Relaxed structures: R-3c AlF3(01-12) on Pca21 HfO2(110)

3 cells of AlF3(01-12) on 2 of HfO2(110), with [01-1-1] along [001]; the film is strained by +0.8% and +0.7% in the plane and +0.1% along its normal. The learned potential PET-MAD placed the film on the substrate, for up to three pairs of terminations. DFT then relaxed up to 6 Å on each side of the interface, with the rest of the substrate held and the rest of the film rigid, and the same atoms of each slab alone.

The interface (36 Al, 108 F, 40 Hf and 80 O atoms), relaxed in r2SCAN+rVV10:
264
Lattice="5.0371 0 0 0 14.4806 0 0 0 53.76" pbc="T T F"
O 2.795 5.448 7.232
O 2.795 12.689 7.232
Hf 2.341 3.586 7.998
Hf 2.341 10.826 7.998
O 1.345 1.646 8.119
O 3.802 1.599 8.117
O 3.802 8.839 8.117
O 1.345 8.886 8.119
Hf 2.594 7.216 8.166
Hf 2.594 14.456 8.166
O 0.573 4.338 8.278
O 0.573 11.579 8.278
O 1.236 6.777 9.619
O 1.236 14.017 9.619
Hf 0.006 1.331 9.742
O 3.14 4.017 9.704
Hf 0.006 8.572 9.742
O 3.14 11.258 9.704
O 3.785 6.713 9.773
O 3.785 13.953 9.773
Hf 0.004 5.002 10.059
Hf 0.004 12.242 10.059
O 0.665 3.06 10.58
O 0.665 10.3 10.58
O 3.188 1.602 10.936
O 3.188 8.843 10.936
Hf 2.492 6.926 11.518
Hf 2.492 14.167 11.518
Hf 2.506 3.368 11.649
Hf 2.506 10.608 11.649
O 0.689 0.696 11.825
O 1.266 5.207 11.772
O 0.689 7.936 11.825
O 1.266 12.447 11.772
O 3.778 5.075 11.874
O 3.778 12.315 11.874
O 3.213 0.195 13.322
O 1.261 3.036 13.287
O 3.213 7.435 13.322
O 1.261 10.276 13.287
O 3.779 2.921 13.397
O 3.779 10.162 13.397
Hf 0.003 4.745 13.543
Hf 0.003 11.985 13.543
Hf 0.003 1.247 13.67
Hf 0.003 8.488 13.67
O 0.694 6.545 14.176
O 0.694 13.785 14.176
O 3.213 5.05 14.609
O 3.213 12.291 14.609
Hf 2.522 3.107 15.115
Hf 2.522 10.348 15.115
Hf 2.522 6.85 15.243
Hf 2.522 14.091 15.243
O 1.261 1.434 15.388
O 1.261 8.674 15.388
O 3.779 1.319 15.498
O 0.694 4.16 15.463
O 3.779 8.559 15.498
O 0.694 11.401 15.463
O 3.213 3.668 16.939
O 1.261 6.509 16.904
O 3.213 10.908 16.939
O 1.261 13.749 16.904
O 3.779 6.394 17.014
O 3.779 13.635 17.014
Hf 0.003 0.978 17.16
Hf 0.003 8.218 17.16
Hf 0.003 4.721 17.287
Hf 0.003 11.961 17.287
O 0.694 2.778 17.794
O 0.694 10.018 17.794
O 3.213 1.283 18.226
O 3.213 8.523 18.226
Hf 2.522 6.581 18.732
Hf 2.522 13.821 18.732
Hf 2.522 3.083 18.86
Hf 2.522 10.323 18.86
O 1.261 4.907 19.005
O 1.261 12.147 19.005
O 0.694 0.393 19.08
O 3.779 4.792 19.116
O 0.694 7.634 19.08
O 3.779 12.032 19.116
O 1.219 2.71 20.474
O 3.175 7.177 20.514
O 3.756 2.596 20.598
O 1.289 10.011 20.56
O 3.193 14.295 20.602
Hf 5.014 4.433 20.747
O 3.802 9.955 20.72
Hf 0.07 11.701 20.775
Hf 4.994 0.926 20.884
Hf 5.018 8.188 20.885
O 0.596 6.259 21.4
O 0.73 13.511 21.401
O 3.081 4.729 21.671
Hf 2.477 2.827 22.312
O 3.596 12.053 22.264
Hf 2.461 6.468 22.479
Hf 2.661 10.024 22.497
O 3.681 1.034 22.717
O 1.153 1.194 22.685
O 0.605 3.788 22.67
O 3.706 8.168 22.651
O 1.229 8.436 22.68
Hf 2.395 13.818 22.669
O 1.093 11.357 22.773
O 3.254 3.35 24.014
O 3.779 6.015 23.977
O 1.192 6.028 24.064
O 3.802 10.247 24.134
Hf 5.008 7.62 24.171
Hf 4.798 11.951 24.168
O 3.634 13.599 24.341
O 1.038 13.742 24.306
Hf 4.847 0.884 24.359
Hf 4.89 4.381 24.413
O 0.411 2.618 25.498
F 1.722 11.017 25.61
F 3.093 1.297 25.675
O 0.258 8.205 25.921
F 2.695 6.911 26.003
F 4.623 12.053 26.397
F 4.023 4.434 26.635
F 1.184 0.158 26.939
F 1.335 4.855 26.905
F 3.278 9.345 27.073
Al 0.266 3.328 27.234
F 3.762 14.076 27.224
Al 2.107 10.589 27.254
Al 2.766 1.082 27.383
Al 2.425 6.172 27.473
Al 0.267 13.251 27.451
Al 4.851 8.341 27.554
F 1.783 2.506 27.739
F 0.557 10.023 27.653
F 1.759 12.31 27.717
F 4.253 1.963 27.823
F 4.016 6.804 27.992
F 1.379 7.457 28.115
F 0.015 3.882 29.03
F 2.455 0.546 29.11
F 2.395 5.38 29.109
F 2.518 10.418 29.081
F 5.035 13.435 29.147
F 4.636 8.757 29.269
F 0.873 1.97 30.521
F 3.408 2.435 30.495
F 0.807 6.799 30.579
F 3.316 7.265 30.609
F 0.867 11.639 30.567
F 3.392 12.132 30.573
Al 4.875 3.43 30.805
Al 2.362 1.021 30.866
Al 2.31 5.829 30.863
Al 4.809 8.238 30.918
Al 2.354 10.67 30.859
Al 4.878 13.067 30.918
F 3.809 4.838 31.134
F 1.289 9.232 31.112
F 3.857 0.046 31.186
F 1.299 4.39 31.215
F 1.318 14.061 31.204
F 3.788 9.7 31.301
F 2.254 1.479 32.613
F 4.75 2.937 32.612
F 2.254 6.306 32.613
F 4.75 7.764 32.612
F 2.254 11.133 32.613
F 4.75 12.591 32.612
F 0.662 0.026 33.998
F 3.177 4.386 34.009
F 0.662 4.853 33.998
F 3.177 9.213 34.009
F 0.662 9.68 33.998
F 3.177 14.04 34.009
Al 2.143 1.001 34.342
Al 4.661 3.414 34.342
Al 2.143 5.828 34.342
Al 4.661 8.241 34.342
Al 2.143 10.655 34.342
Al 4.661 13.068 34.342
F 3.625 1.975 34.687
F 1.109 2.442 34.674
F 3.625 6.802 34.687
F 1.109 7.269 34.674
F 3.625 11.629 34.687
F 1.109 12.096 34.674
F 2.032 0.524 36.072
F 4.573 3.893 36.073
F 2.032 5.351 36.072
F 4.573 8.719 36.073
F 2.032 10.178 36.072
F 4.573 13.546 36.073
F 0.459 1.973 37.469
F 2.981 2.44 37.458
F 0.459 6.8 37.469
F 2.981 7.266 37.458
F 0.459 11.627 37.469
F 2.981 12.093 37.458
Al 1.943 1.001 37.802
Al 4.463 3.414 37.802
Al 1.943 5.828 37.802
Al 4.463 8.241 37.802
Al 1.943 10.655 37.802
Al 4.463 13.068 37.802
F 3.428 0.029 38.134
F 0.907 4.389 38.148
F 3.428 4.855 38.134
F 0.907 9.216 38.148
F 3.428 9.682 38.134
F 0.907 14.042 38.148
F 1.856 1.479 39.533
F 4.351 2.937 39.532
F 1.856 6.306 39.533
F 4.351 7.764 39.532
F 1.856 11.133 39.533
F 4.351 12.591 39.532
F 0.263 0.026 40.919
F 2.778 4.386 40.929
F 0.263 4.853 40.919
F 2.778 9.213 40.929
F 0.263 9.68 40.919
F 2.778 14.04 40.929
Al 1.746 1.006 41.229
Al 1.746 5.833 41.229
Al 1.746 10.66 41.229
Al 4.26 3.422 41.308
Al 4.26 8.249 41.308
Al 4.26 13.076 41.308
F 3.219 1.978 41.617
F 0.706 2.434 41.611
F 3.219 6.805 41.617
F 0.706 7.261 41.611
F 3.219 11.632 41.617
F 0.706 12.088 41.611
F 1.647 0.478 42.932
F 1.647 5.304 42.932
F 1.647 10.131 42.932
F 4.182 3.867 43.072
F 4.182 8.694 43.072
F 4.182 13.52 43.072
F 2.604 2.444 44.44
F 2.604 7.271 44.44
F 2.604 12.097 44.44
F 0.193 2.062 44.485
F 0.193 6.889 44.485
F 0.193 11.716 44.485
Al 1.594 1.003 44.582
Al 1.594 5.83 44.582
Al 1.594 10.656 44.582
Al 4.095 3.454 44.929
Al 4.095 8.281 44.929
Al 4.095 13.108 44.929
F 3.001 0.097 45.115
F 3.001 4.924 45.115
F 3.001 9.751 45.115
F 0.53 4.551 45.16
F 0.53 9.377 45.16
F 0.53 14.204 45.16
F 3.984 2.969 46.523
F 3.984 7.796 46.523
F 3.984 12.623 46.523

The strained slab of R-3c AlF3(01-12) alone (36 Al and 108 F atoms), relaxed in r2SCAN+rVV10:
144
Lattice="5.0371 0 0 0 14.4806 0 0 0 34.56" pbc="T T F"
F 2.546 1.499 6.855
F 2.544 6.327 6.857
F 2.538 11.151 6.858
F 3.575 4.377 8.24
F 1.008 4.723 8.207
F 3.575 9.202 8.249
F 1.007 9.545 8.207
F 3.573 14.025 8.24
F 1.005 14.373 8.211
Al 2.465 1.004 8.44
Al 2.466 5.832 8.441
Al 2.463 10.656 8.441
Al 4.97 3.454 8.771
Al 4.969 8.278 8.773
Al 4.967 13.102 8.77
F 3.949 2.026 8.916
F 1.324 2.387 8.903
F 3.953 6.845 8.916
F 1.326 7.215 8.898
F 3.948 11.67 8.918
F 1.323 12.037 8.902
F 2.384 0.582 10.285
F 2.381 5.408 10.284
F 2.383 10.232 10.284
F 4.91 3.974 10.422
F 4.909 8.804 10.422
F 4.91 13.625 10.421
F 0.826 2.021 11.743
F 3.353 2.459 11.739
F 0.827 6.848 11.743
F 3.349 7.288 11.744
F 0.828 11.675 11.743
F 3.352 12.115 11.743
Al 2.302 1.026 12.044
Al 2.301 5.852 12.044
Al 2.303 10.679 12.043
Al 4.818 3.443 12.125
Al 4.817 8.269 12.124
Al 4.819 13.097 12.125
F 3.765 0.044 12.432
F 1.256 4.432 12.441
F 3.765 4.871 12.437
F 1.255 9.26 12.433
F 3.767 9.699 12.433
F 1.26 14.083 12.439
F 2.226 1.489 13.82
F 4.721 2.947 13.819
F 2.226 6.316 13.82
F 4.721 7.774 13.819
F 2.226 11.143 13.82
F 4.721 12.601 13.819
F 0.633 0.036 15.205
F 3.148 4.396 15.216
F 0.633 4.863 15.205
F 3.148 9.223 15.216
F 0.633 9.69 15.205
F 3.148 14.05 15.216
Al 2.115 1.011 15.549
Al 4.633 3.425 15.549
Al 2.115 5.838 15.549
Al 4.633 8.251 15.549
Al 2.115 10.665 15.549
Al 4.633 13.078 15.549
F 3.596 1.986 15.894
F 1.08 2.452 15.881
F 3.596 6.812 15.894
F 1.08 7.279 15.881
F 3.596 11.639 15.894
F 1.08 12.106 15.881
F 2.004 0.534 17.279
F 4.545 3.903 17.28
F 2.004 5.361 17.279
F 4.545 8.73 17.28
F 2.004 10.188 17.279
F 4.545 13.557 17.28
F 0.43 1.983 18.676
F 2.952 2.45 18.665
F 0.43 6.81 18.676
F 2.952 7.277 18.665
F 0.43 11.637 18.676
F 2.952 12.104 18.665
Al 1.915 1.011 19.01
Al 4.434 3.425 19.009
Al 1.915 5.838 19.01
Al 4.434 8.252 19.009
Al 1.915 10.665 19.01
Al 4.434 13.078 19.009
F 3.4 0.039 19.341
F 3.4 4.866 19.341
F 3.4 9.693 19.341
F 0.879 4.399 19.355
F 0.879 9.226 19.355
F 0.879 14.053 19.355
F 1.827 1.489 20.74
F 4.323 2.947 20.739
F 1.827 6.316 20.74
F 4.323 7.774 20.739
F 1.827 11.143 20.74
F 4.323 12.601 20.739
F 0.235 0.036 22.126
F 2.75 4.396 22.136
F 0.235 4.863 22.126
F 2.75 9.223 22.136
F 0.235 9.69 22.126
F 2.75 14.05 22.136
Al 1.717 1.016 22.436
Al 1.717 5.843 22.436
Al 1.717 10.67 22.436
Al 4.231 3.433 22.515
Al 4.231 8.259 22.515
Al 4.231 13.086 22.515
F 3.19 1.989 22.825
F 0.677 2.444 22.818
F 3.19 6.816 22.825
F 0.677 7.271 22.818
F 3.19 11.642 22.825
F 0.677 12.098 22.818
F 1.619 0.488 24.139
F 1.619 5.315 24.139
F 1.619 10.141 24.139
F 4.154 3.877 24.279
F 4.154 8.704 24.279
F 4.154 13.531 24.279
F 2.576 2.454 25.647
F 2.576 7.281 25.647
F 2.576 12.108 25.647
F 0.164 2.072 25.692
F 0.164 6.899 25.692
F 0.164 11.726 25.692
Al 1.566 1.013 25.789
Al 1.566 5.84 25.789
Al 1.566 10.667 25.789
Al 4.066 3.464 26.136
Al 4.066 8.291 26.136
Al 4.066 13.118 26.136
F 2.973 0.107 26.322
F 2.973 4.934 26.322
F 2.973 9.761 26.322
F 0.502 4.561 26.367
F 0.502 9.388 26.367
F 0.502 14.215 26.367
F 3.956 2.979 27.73
F 3.956 7.806 27.73
F 3.956 12.633 27.73

The interface (36 Al, 108 F, 40 Hf and 80 O atoms), relaxed in r2SCAN+rVV10:
264
Lattice="5.0371 0 0 0 14.4806 0 0 0 53.76" pbc="T T F"
O 3.401 0.472 7.324
O 1.214 3.314 7.292
O 3.401 7.713 7.324
O 1.214 10.554 7.292
O 3.82 3.242 7.468
O 3.82 10.482 7.468
Hf 0.032 4.904 7.736
Hf 0.032 12.144 7.736
Hf 4.978 1.577 7.769
O 0.848 6.813 7.815
Hf 4.978 8.818 7.769
O 0.848 14.053 7.815
O 3.265 5.319 8.627
O 3.265 12.559 8.627
Hf 2.527 3.36 9.045
Hf 2.527 10.6 9.045
Hf 2.541 7.155 9.068
Hf 2.541 14.396 9.068
O 1.272 1.675 9.394
O 1.272 8.915 9.394
O 3.815 1.631 9.503
O 0.751 4.509 9.496
O 3.815 8.872 9.503
O 0.751 11.749 9.496
O 3.223 3.944 10.916
O 1.259 6.786 10.869
O 3.223 11.184 10.916
O 1.259 14.026 10.869
O 3.778 6.698 11.01
O 3.778 13.939 11.01
Hf 0.021 1.244 11.182
Hf 0.021 8.484 11.182
Hf 5.015 5.037 11.329
Hf 5.015 12.277 11.329
O 0.703 3.073 11.778
O 0.703 10.313 11.778
O 3.213 1.577 12.222
O 3.213 8.817 12.222
Hf 2.522 6.875 12.728
Hf 2.522 14.115 12.728
Hf 2.522 3.377 12.856
Hf 2.522 10.617 12.856
O 1.261 5.201 13.002
O 1.261 12.441 13.002
O 0.694 0.687 13.077
O 3.779 5.086 13.112
O 0.694 7.927 13.077
O 3.779 12.326 13.112
O 1.261 3.036 14.517
O 1.261 10.276 14.517
O 3.213 0.195 14.553
O 3.779 2.921 14.627
O 3.213 7.435 14.553
O 3.779 10.162 14.627
Hf 0.003 4.745 14.773
Hf 0.003 11.985 14.773
Hf 0.003 1.247 14.901
Hf 0.003 8.488 14.901
O 0.694 6.545 15.407
O 0.694 13.785 15.407
O 3.213 5.05 15.839
O 3.213 12.291 15.839
Hf 2.522 3.107 16.346
Hf 2.522 10.348 16.346
Hf 2.522 6.85 16.473
Hf 2.522 14.091 16.473
O 1.261 1.434 16.619
O 1.261 8.674 16.619
O 3.779 1.319 16.729
O 0.694 4.16 16.694
O 3.779 8.559 16.729
O 0.694 11.401 16.694
O 1.261 6.509 18.134
O 1.261 13.749 18.134
O 3.213 3.668 18.17
O 3.779 6.394 18.245
O 3.213 10.908 18.17
O 3.779 13.635 18.245
Hf 0.003 0.978 18.39
Hf 0.003 8.218 18.39
Hf 0.003 4.721 18.518
Hf 0.003 11.961 18.518
O 0.703 2.769 19.015
O 0.664 10.022 19.043
O 3.209 8.517 19.421
O 3.224 1.284 19.482
Hf 2.497 13.847 19.93
Hf 2.521 6.558 19.952
Hf 2.541 3.114 20.102
Hf 2.483 10.301 20.074
O 1.264 4.913 20.23
O 1.231 12.162 20.198
O 0.778 7.741 20.349
O 3.72 12.033 20.28
O 0.717 0.377 20.356
O 3.789 4.794 20.387
O 3.764 9.896 21.7
O 1.307 2.728 21.755
O 3.32 7.097 21.765
O 3.394 14.157 21.753
O 3.81 2.632 21.883
Hf 4.886 11.794 21.897
O 1.22 10.246 22
Hf 0.041 0.969 22.25
Hf 0.042 4.44 22.198
Hf 5.034 8.291 22.183
O 0.784 6.268 22.646
O 0.813 13.347 22.748
O 3.34 4.801 23.348
O 3.397 11.899 23.288
Hf 2.508 2.789 23.554
Hf 2.563 6.727 23.57
Hf 2.623 13.859 23.601
O 1.318 8.358 23.697
Hf 2.478 10.032 23.679
O 1.395 1.058 23.776
O 3.843 0.938 23.916
O 0.857 3.833 23.946
O 3.774 8.463 23.893
O 1.35 10.703 25.155
F 3.004 12.992 25.475
F 3.111 2.827 25.588
F 2.849 6.975 25.721
F 4.693 8.95 26.746
Al 0.855 10.419 26.823
F 4.76 4.223 26.946
F 4.794 13.966 26.865
F 2.201 4.65 26.957
F 2.206 9.234 27.002
F 4.42 11.48 27.102
F 2.235 14.427 27.135
Al 3.268 3.221 27.247
Al 3.293 7.899 27.214
Al 3.298 12.876 27.183
Al 0.749 0.78 27.47
Al 0.799 5.501 27.537
F 4.439 6.533 27.545
F 1.896 11.827 27.5
F 4.344 1.8 27.553
F 1.72 2.257 27.595
F 1.807 6.892 27.848
F 0.762 10.052 28.876
F 3.343 3.623 29.012
F 3.464 8.324 28.977
F 3.463 13.206 28.964
F 0.748 0.243 29.105
F 0.813 4.89 29.145
F 2.376 1.697 30.401
F 4.902 2.145 30.426
F 2.402 6.469 30.426
F 4.927 6.907 30.423
F 2.414 11.358 30.39
F 4.943 11.83 30.448
Al 0.926 10.366 30.634
Al 3.455 7.934 30.722
Al 3.454 12.763 30.743
Al 0.907 0.704 30.81
Al 3.43 3.12 30.765
Al 0.926 5.508 30.823
F 1.979 8.931 30.983
F 4.511 9.36 31.044
F 1.977 13.763 31.057
F 4.461 14.224 31.133
F 1.963 4.075 31.154
F 4.466 4.535 31.15
F 1.025 1.182 32.49
F 3.521 2.64 32.491
F 1.025 6.009 32.49
F 3.521 7.467 32.491
F 1.025 10.836 32.49
F 3.521 12.294 32.491
F 0.076 4.093 33.877
F 2.598 4.56 33.887
F 0.076 8.92 33.877
F 2.598 9.387 33.887
F 0.076 13.747 33.877
F 2.598 14.214 33.887
Al 1.114 0.705 34.221
Al 3.632 3.118 34.221
Al 1.114 5.532 34.221
Al 3.632 7.945 34.221
Al 1.114 10.359 34.221
Al 3.632 12.772 34.221
F 4.666 1.677 34.552
F 2.15 2.144 34.566
F 4.666 6.504 34.552
F 2.15 6.971 34.566
F 4.666 11.331 34.552
F 2.15 11.798 34.566
F 1.201 0.227 35.951
F 3.743 3.595 35.95
F 1.201 5.053 35.951
F 3.743 8.422 35.95
F 1.201 9.88 35.951
F 3.743 13.249 35.95
F 2.794 1.68 37.337
F 0.279 2.147 37.347
F 2.794 6.507 37.337
F 0.279 6.973 37.347
F 2.794 11.333 37.337
F 0.279 11.8 37.347
Al 1.312 0.705 37.681
Al 3.832 3.118 37.681
Al 1.312 5.532 37.681
Al 3.832 7.945 37.681
Al 1.312 10.359 37.681
Al 3.832 12.772 37.681
F 2.347 4.091 38.013
F 4.868 4.557 38.026
F 2.347 8.918 38.013
F 4.868 9.384 38.026
F 2.347 13.744 38.013
F 4.868 14.211 38.026
F 1.424 1.182 39.411
F 3.919 2.64 39.411
F 1.424 6.009 39.411
F 3.919 7.467 39.411
F 1.424 10.836 39.411
F 3.919 12.294 39.411
F 0.475 4.093 40.797
F 2.997 4.56 40.808
F 0.475 8.92 40.797
F 2.997 9.387 40.808
F 0.475 13.747 40.797
F 2.997 14.214 40.808
Al 4.029 3.113 41.107
Al 4.029 7.94 41.107
Al 4.029 12.767 41.107
Al 1.515 0.697 41.186
Al 1.515 5.524 41.186
Al 1.515 10.351 41.186
F 0.032 1.685 41.489
F 2.556 2.141 41.496
F 0.032 6.512 41.489
F 2.556 6.968 41.496
F 0.032 11.339 41.489
F 2.556 11.795 41.496
F 4.128 3.642 42.81
F 4.128 8.469 42.81
F 4.128 13.295 42.81
F 1.593 0.253 42.951
F 1.593 5.079 42.951
F 1.593 9.906 42.951
F 3.171 1.676 44.318
F 3.171 6.502 44.318
F 3.171 11.329 44.318
F 0.545 2.057 44.364
F 0.545 6.884 44.364
F 0.545 11.711 44.364
Al 4.181 3.116 44.46
Al 4.181 7.943 44.46
Al 4.181 12.77 44.46
Al 1.68 0.665 44.807
Al 1.68 5.492 44.807
Al 1.68 10.319 44.807
F 2.774 4.022 44.993
F 0.208 4.395 45.038
F 2.774 8.849 44.993
F 0.208 9.222 45.038
F 2.774 13.676 44.993
F 0.208 14.049 45.038
F 1.791 1.15 46.401
F 1.791 5.977 46.401
F 1.791 10.804 46.401
